Relaxed structures from a DFT study of interstitial C near the interface of SiO2 on the polar faces of 4H-SiC

They can include metastable forms and reference structures, such as a clean host or a free molecule. Learned potentials proposed many of the starting structures, and made any amorphous part.

A periodic cell (C183H16O126Si240, charge +1, net moment 1 μB), relaxed in HSE06:
565
Lattice="10.6704 11.089 0 -11.524 11.089 0 -0.8096 0.6209 25.9901" pbc="T T T"
C 4.064 4.632 0.513
C 3.635 15.722 0.514
C -7.928 7.624 0.638
C 3.171 7.623 0.643
C 0.971 5.298 0.736
C -4.941 6.862 0.714
C 6.158 6.863 0.717
C -2.824 9.034 0.708
C 8.277 9.031 0.719
C -3.557 12.136 0.746
C 7.538 12.134 0.748
C -6.579 12.719 0.651
C 4.512 12.721 0.662
C 0.545 16.389 0.735
C 1.891 2.38 0.772
C -1.081 3.051 0.805
C -1.912 6.068 0.815
C 0.185 8.289 0.817
C -5.786 9.816 0.786
C 5.307 9.816 0.795
C -8.774 10.562 0.769
C 2.321 10.56 0.774
C -0.669 11.204 0.779
C 10.428 11.202 0.782
C 1.463 13.469 0.775
C -1.506 14.14 0.803
C -4.489 14.98 0.793
C 6.607 14.978 0.793
C -2.337 17.156 0.818
C -0.242 19.379 0.818
Si 2.754 5.849 1.181
Si -7.891 13.983 1.238
Si 3.203 13.985 1.245
Si 2.326 16.94 1.181
Si -6.22 8.086 1.34
Si 4.878 8.086 1.345
Si -4.061 10.328 1.282
Si 7.035 10.326 1.285
Si -5.786 16.218 1.305
Si 5.311 16.218 1.305
Si 0.61 3.577 1.398
Si -2.359 4.32 1.403
Si -0.225 6.584 1.447
Si -3.242 7.323 1.356
Si 1.897 8.818 1.356
Si -1.114 9.501 1.386
Si -7.058 11.043 1.368
Si 4.037 11.042 1.375
Si -10.061 11.75 1.392
Si 1.036 11.75 1.394
Si -4.923 13.265 1.364
Si 6.172 13.264 1.367
Si 0.183 14.668 1.399
Si -2.785 15.409 1.403
Si -0.651 17.674 1.448
Si -3.668 18.411 1.362
Si 1.47 19.909 1.353
Si -1.54 20.589 1.391
Si -1.888 12.454 1.511
Si 9.208 12.453 1.513
C 2.751 5.842 3.132
C 2.324 16.932 3.132
C -3.222 7.32 3.239
C -6.22 8.073 3.223
C 4.877 8.073 3.227
C 1.905 8.805 3.243
C -4.063 10.313 3.199
C 7.033 10.313 3.202
C -7.061 11.036 3.246
C -4.929 13.241 3.247
C 6.167 13.24 3.25
C -7.901 13.986 3.167
C 3.194 13.987 3.172
C -5.797 16.201 3.204
C 5.3 16.201 3.204
C -3.648 18.408 3.243
C 1.479 19.895 3.24
C 0.62 3.608 3.274
C -2.362 4.357 3.273
C -0.222 6.571 3.299
C -1.098 9.522 3.267
C 4.035 11.036 3.252
C -10.054 11.757 3.27
C 1.042 11.757 3.272
C -1.921 12.477 3.344
C 9.175 12.477 3.345
C 0.193 14.698 3.275
C -2.788 15.446 3.273
C -0.648 17.661 3.299
C -1.524 20.611 3.27
Si 2.342 4.125 3.825
Si 4.447 6.342 3.829
Si -4.506 8.572 3.838
Si 6.591 8.572 3.842
Si -6.215 14.476 3.848
Si 1.915 15.215 3.828
Si 4.02 17.431 3.827
Si 0.211 1.895 3.928
Si -0.652 4.844 3.898
Si -3.661 5.596 3.858
Si 1.497 7.072 3.857
Si -1.517 7.804 3.893
Si -7.491 9.308 3.869
Si 3.606 9.308 3.873
Si 0.618 10.026 3.887
Si -2.372 10.751 3.905
Si 8.725 10.75 3.907
Si -5.353 11.518 3.866
Si 5.743 11.518 3.87
Si -8.338 12.268 3.86
Si 2.758 12.268 3.864
Si -0.216 12.984 3.929
Si -3.226 13.723 3.896
Si 7.871 13.723 3.898
Si 4.882 14.477 3.85
Si -1.079 15.933 3.899
Si -4.087 16.684 3.86
Si 1.071 18.162 3.856
Si -1.943 18.894 3.895
Si 0.192 21.115 3.886
C 2.342 4.126 5.737
C -3.658 5.597 5.75
C 4.45 6.345 5.732
C -4.51 8.566 5.738
C 6.587 8.567 5.74
C -6.214 14.471 5.747
C 1.915 15.215 5.739
C 4.024 17.434 5.731
C 0.199 1.898 5.801
C -0.657 4.85 5.775
C 1.492 7.075 5.752
C -1.515 7.808 5.775
C -7.492 9.305 5.762
C 3.604 9.306 5.766
C 0.619 10.03 5.781
C -2.376 10.755 5.784
C 8.72 10.755 5.786
C -5.357 11.506 5.757
C 5.739 11.507 5.761
C -8.342 12.263 5.762
C 2.755 12.263 5.767
C -0.228 12.987 5.803
C -3.23 13.722 5.776
C 7.867 13.722 5.777
C 4.883 14.471 5.75
C -1.083 15.939 5.776
C -4.085 16.686 5.75
C 1.065 18.163 5.751
C -1.942 18.897 5.775
C 0.192 21.119 5.779
Si 0.639 3.629 6.381
Si -2.372 4.362 6.374
Si 2.76 5.845 6.383
Si -0.218 6.579 6.372
Si -3.236 7.328 6.362
Si -6.215 8.068 6.37
Si 4.882 8.068 6.372
Si 1.905 8.799 6.392
Si -1.089 9.532 6.4
Si -4.086 10.278 6.395
Si 7.012 10.278 6.399
Si -7.063 11.027 6.39
Si 4.034 11.027 6.394
Si -10.044 11.758 6.404
Si 1.053 11.758 6.406
Si -1.948 12.484 6.386
Si 9.15 12.485 6.388
Si -4.942 13.227 6.377
Si 6.156 13.227 6.38
Si -7.913 13.982 6.386
Si 3.184 13.983 6.39
Si 0.212 14.719 6.382
Si -2.799 15.451 6.373
Si -5.798 16.201 6.36
Si 5.299 16.202 6.361
Si 2.334 16.934 6.383
Si -0.644 17.669 6.371
Si -3.663 18.418 6.363
Si 1.479 19.888 6.39
Si -1.516 20.621 6.4
C -0.215 6.585 8.248
C -3.24 7.335 8.238
C -5.803 16.204 8.243
C 5.295 16.203 8.245
C -0.642 17.673 8.248
C -3.667 18.425 8.238
C 0.642 3.631 8.259
C -2.37 4.36 8.252
C 2.755 5.845 8.281
C -6.215 8.066 8.266
C 4.882 8.068 8.268
C -9.193 8.799 8.28
C 1.903 8.801 8.285
C -1.09 9.537 8.286
C -4.087 10.281 8.288
C 7.009 10.283 8.29
C -7.066 11.023 8.287
C 4.029 11.024 8.293
C -10.048 11.761 8.293
C 1.048 11.761 8.299
C -1.951 12.482 8.26
C 9.146 12.482 8.259
C -4.948 13.217 8.259
C 6.149 13.217 8.263
C -7.914 13.977 8.285
C 3.182 13.976 8.291
C 0.215 14.719 8.262
C -2.797 15.449 8.252
C 2.329 16.933 8.282
C -1.516 20.627 8.284
Si -1.06 3.108 8.848
Si -1.938 6.117 8.823
Si -1.489 14.198 8.845
Si -4.538 14.949 8.831
Si 6.561 14.949 8.835
Si -2.366 17.208 8.821
Si 1.049 5.348 8.91
Si -4.937 6.833 8.886
Si -7.912 7.568 8.915
Si 3.185 7.568 8.916
Si 0.194 8.302 8.901
Si -2.805 9.047 8.901
Si -5.794 9.786 8.919
Si 5.304 9.787 8.924
Si -8.769 10.525 8.914
Si 2.327 10.526 8.92
Si -11.765 11.269 8.906
Si -0.669 11.268 8.906
Si -3.656 12.008 8.911
Si 7.444 12.01 8.916
Si -6.647 12.743 8.937
Si 4.452 12.743 8.941
Si -9.618 13.492 8.922
Si 1.479 13.492 8.925
Si -7.495 15.699 8.914
Si 3.603 15.7 8.917
Si 0.623 16.439 8.908
Si -5.365 17.924 8.886
Si -0.232 19.393 8.899
Si -3.232 20.139 8.901
C -1.049 3.095 10.708
C -1.94 6.122 10.671
C -1.479 14.185 10.709
C -4.549 14.939 10.681
C 6.55 14.938 10.685
C -2.368 17.214 10.669
C 1.046 5.344 10.819
C -4.937 6.832 10.784
C -7.91 7.569 10.821
C 3.186 7.571 10.824
C 0.188 8.297 10.793
C -2.808 9.046 10.796
C -5.794 9.785 10.824
C 5.3 9.788 10.83
C -8.775 10.526 10.802
C 2.318 10.529 10.816
C -11.77 11.277 10.797
C -0.676 11.277 10.804
C -3.655 12.013 10.823
C 7.446 12.015 10.826
C -9.622 13.5 10.828
C 1.474 13.5 10.838
C -7.493 15.7 10.82
C 3.605 15.7 10.826
C 0.619 16.435 10.821
C -5.366 17.923 10.783
C -0.238 19.387 10.789
C -3.235 20.139 10.795
C -6.651 12.741 10.865
C 4.447 12.742 10.873
Si -2.37 4.355 11.088
Si -2.802 15.449 11.083
Si -5.33 5.094 11.386
Si -0.264 6.561 11.394
Si -3.221 7.299 11.384
Si -9.207 8.802 11.415
Si 1.889 8.799 11.419
Si -1.092 9.54 11.391
Si -4.085 10.279 11.433
Si 7.014 10.284 11.438
Si -10.058 11.767 11.404
Si 1.034 11.768 11.407
Si -1.952 12.516 11.435
Si -4.928 13.257 11.443
Si 6.175 13.256 11.449
Si 0.168 14.718 11.443
Si -5.762 16.185 11.38
Si -0.693 17.656 11.391
Si -3.65 18.394 11.38
Si -1.517 20.636 11.39
Si -1.515 1.428 11.451
Si 0.598 3.623 11.454
Si 2.757 5.845 11.451
Si -6.202 8.061 11.46
Si 4.894 8.063 11.463
Si -7.082 11 11.476
Si 4.015 11.003 11.484
Si -7.931 13.992 11.495
Si 3.171 13.994 11.499
Si 2.333 16.936 11.452
C -2.364 4.338 12.812
C -2.798 15.432 12.807
C -5.286 5.082 13.266
C -0.292 6.531 13.295
C -3.204 7.268 13.28
C -9.227 8.798 13.289
C 1.869 8.798 13.299
C -1.091 9.557 13.264
C -4.086 10.279 13.322
C 7.01 10.284 13.327
C -10.055 11.768 13.261
C 1.03 11.772 13.294
C -5.719 16.173 13.259
C -0.721 17.625 13.292
C -3.633 18.365 13.274
C -1.516 20.65 13.259
C -1.521 1.454 13.427
C 0.558 3.627 13.408
C 2.777 5.861 13.357
C -6.185 8.056 13.403
C 4.91 8.059 13.407
C -7.084 10.982 13.4
C 4.004 10.986 13.416
C -1.967 12.543 13.432
C -4.913 13.269 13.376
C 6.188 13.268 13.382
C 0.124 14.725 13.42
C 2.349 16.95 13.36
C -7.95 14.012 13.456
C 3.146 14.014 13.469
Si -0.91 4.791 13.841
Si -3.464 5.435 13.788
Si -1.511 7.807 13.842
Si -1.355 15.901 13.838
Si -3.906 16.539 13.774
Si -1.938 18.909 13.837
Si -2.746 2.882 13.871
Si -6.546 6.3 13.919
Si 4.546 6.299 13.917
Si 1.411 7.067 13.894
Si -10.487 10.049 13.879
Si 0.601 10.033 13.878
Si -2.385 10.765 13.925
Si 8.722 10.778 13.925
Si -0.239 12.977 13.9
Si -3.193 13.986 13.871
Si -6.188 14.506 13.95
Si 0.984 18.166 13.891
Si 0.218 1.874 13.99
Si 2.24 4.196 14.038
Si -4.441 8.524 13.956
Si 6.657 8.531 13.957
Si -7.549 9.217 14.027
Si 3.549 9.215 14.037
Si -5.363 11.519 13.956
Si 5.738 11.523 13.968
Si -8.372 12.237 13.957
Si 2.728 12.247 13.964
Si 4.921 14.507 13.96
Si 1.819 15.294 14.041
C -2.384 4.407 15.129
C -2.837 15.522 15.12
H 1.253 7.141 15.342
H 0.821 18.23 15.339
O -6.307 6.16 15.548
O 4.793 6.162 15.545
O -1.561 7.942 15.473
O -10.435 10.214 15.523
O 0.647 10.206 15.538
O -1.992 19.032 15.467
O 0.421 1.658 15.65
O -4.11 8.561 15.587
O 6.987 8.562 15.586
O -7.778 8.943 15.644
O -2.364 10.508 15.558
O 8.729 10.514 15.555
O -5.444 11.523 15.574
O 5.623 11.536 15.585
O -8.579 12.116 15.586
O 2.478 12.146 15.606
O -6.016 14.716 15.58
O 5.081 14.717 15.59
O 1.998 4.481 15.657
O 3.31 8.954 15.66
O -0.06 12.718 15.747
O 1.547 15.559 15.665
Si -2.616 8.995 16.124
Si -3.04 20.093 16.118
H -2.4 4.447 16.214
Si -10.003 11.632 16.213
H -2.866 15.577 16.204
Si 1.153 11.538 16.283
Si -6.338 16.001 16.507
Si 4.763 16.004 16.516
C -0.899 13.477 16.606
H -0.478 14.443 16.855
H -0.707 1.761 17.086
Si 2.403 5.128 17.092
O 2.445 6.745 17.084
Si 3.084 8.233 17.113
Si -8.025 8.252 17.103
Si -5.319 11.826 17.136
Si 5.794 11.833 17.149
Si 1.981 16.234 17.089
O 2.01 17.843 17.079
O -4.078 12.852 17.33
O 7.014 12.867 17.331
O -7.637 15.664 17.404
O 3.452 15.662 17.398
O -1.486 12.756 17.544
O -5.24 16.347 17.637
O -4.827 5.273 17.653
O -2.347 8.945 17.692
O -6.645 12.558 17.71
O -2.771 20.033 17.684
O -6.565 8.182 17.776
O 4.539 8.184 17.794
O -9.88 11.491 17.813
O 4.451 12.528 17.752
O -1.088 1.54 17.945
O -5.042 10.407 17.872
O 6.076 10.399 17.858
O 1.225 11.465 17.872
O -9.015 9.098 18.06
O 2.086 9.085 18.07
O 1.514 4.586 18.326
Si -2.882 13.256 18.309
O 1.079 15.674 18.314
Si 8.177 13.246 18.388
O -2.382 3.779 18.507
O -2.728 14.852 18.495
Si -5.531 9.059 18.636
Si 5.586 9.065 18.637
O -2.147 6.482 18.725
O -2.572 17.561 18.685
Si -2.713 7.986 18.94
Si -9.625 10.32 18.931
Si -3.128 19.071 18.924
O -4.323 8.068 19.035
Si 1.493 10.271 18.991
O -4.739 19.149 19.036
Si -6.975 13.296 19.119
Si 4.122 13.296 19.145
Si -5.219 5.028 19.248
Si -5.637 16.104 19.23
O -8.529 13.689 19.267
O 2.557 13.689 19.261
O -6.026 14.55 19.393
O 5.049 14.565 19.408
Si -2.4 5.067 19.491
Si -2.805 16.163 19.472
Si 1.89 3.704 19.648
Si 1.465 14.802 19.645
H -6.27 5.925 19.72
O 0.066 9.997 19.673
O -3.092 12.444 19.672
H -6.674 17.007 19.717
O -0.36 21.1 19.651
O 7.743 12.551 19.783
O -6.257 9.53 19.983
O 4.875 9.555 19.986
O -3.878 5.219 20.131
O -4.283 16.271 20.104
O 0.535 3.001 20.179
O 2.518 10.617 20.203
O -8.591 10.667 20.15
O -6.543 12.227 20.238
O 0.094 14.094 20.153
O -2.068 8.607 20.27
O 4.511 12.246 20.298
O -2.464 19.659 20.255
O -1.716 15.95 20.633
O -1.309 4.838 20.651
Si -7.042 10.756 20.654
Si 4.076 10.751 20.691
Si -0.997 9.659 20.848
Si -1.43 20.764 20.813
O 2.45 4.641 20.873
O 2.011 15.742 20.866
Si -0.504 3.585 21.29
O 9.238 10.957 21.298
Si -2.793 12.23 21.256
Si 8.252 12.244 21.279
Si -0.93 14.689 21.281
O -1.798 10.961 21.375
O -1.538 2.442 21.732
O -1.986 13.56 21.711
O 1.071 6.673 21.768
O 0.632 17.775 21.763
O -0.218 8.976 22.081
O -4.174 12.028 22.099
O -0.662 20.091 22.068
Si 1.673 5.222 22.178
O -6.571 10.69 22.2
O 4.548 10.665 22.233
O 6.932 12.024 22.21
Si 1.24 16.33 22.176
O 0.43 4.195 22.484
O 0.006 15.287 22.473
Si 0.215 7.599 22.779
Si -0.226 18.715 22.767
Si -5.451 11.541 23.023
Si 5.642 11.529 23.079
O -1.113 6.767 23.224
O -1.544 17.869 23.222
O 2.548 5.475 23.512
O 2.119 16.575 23.507
O -6.273 12.671 23.807
O 4.802 12.657 23.839
O 0.727 18.999 24.048
O -2.268 4.456 24.13
O 1.163 7.893 24.06
O -2.686 15.548 24.127
O -4.887 10.675 24.247
O -7.376 14.789 24.246
O 3.702 14.787 24.245
O -1.345 2.029 24.34
O -6.018 5.996 24.327
O -7.162 8.185 24.287
O 3.941 8.191 24.292
O -4.426 8.257 24.305
O -8.72 10.112 24.347
O 2.371 10.109 24.348
O 6.183 10.663 24.315
O -1.777 13.116 24.329
O -6.442 17.089 24.327
O -4.844 19.342 24.307
O -2.365 10.367 24.363
O -11.089 11.267 24.351
O 0.007 11.264 24.35
O -8.868 12.664 24.374
O 2.213 12.667 24.384
O -2.799 21.461 24.364
Si -1.506 5.867 24.498
Si -1.93 16.964 24.497
Si -7.831 16.259 24.621
Si 3.261 16.261 24.62
Si -5.78 7.517 24.839
Si 5.322 7.52 24.842
Si -8.657 8.561 24.78
Si 2.445 8.559 24.786
Si -3.775 9.681 24.841
Si -7.415 13.288 24.751
Si 3.663 13.291 24.767
Si 7.325 9.675 24.857
Si -9.588 11.327 24.917
Si 1.504 11.323 24.923
Si -1.459 11.63 24.909
Si 9.639 11.631 24.91
Si -2.302 3.119 25.074
Si -2.725 14.21 25.071
O -0.099 5.659 25.317
O -0.522 16.755 25.315
O -2.541 6.762 25.373
O -4.077 13.237 25.361
O 7.017 13.234 25.363
O -2.967 17.851 25.375
H 0.996 3.009 25.668
H -0.644 8.865 25.713
H -6.625 10.448 25.683
H 4.467 10.447 25.693
H 0.571 14.098 25.671
H -5.268 15.588 25.689
H 5.828 15.584 25.689
H -1.074 19.955 25.714
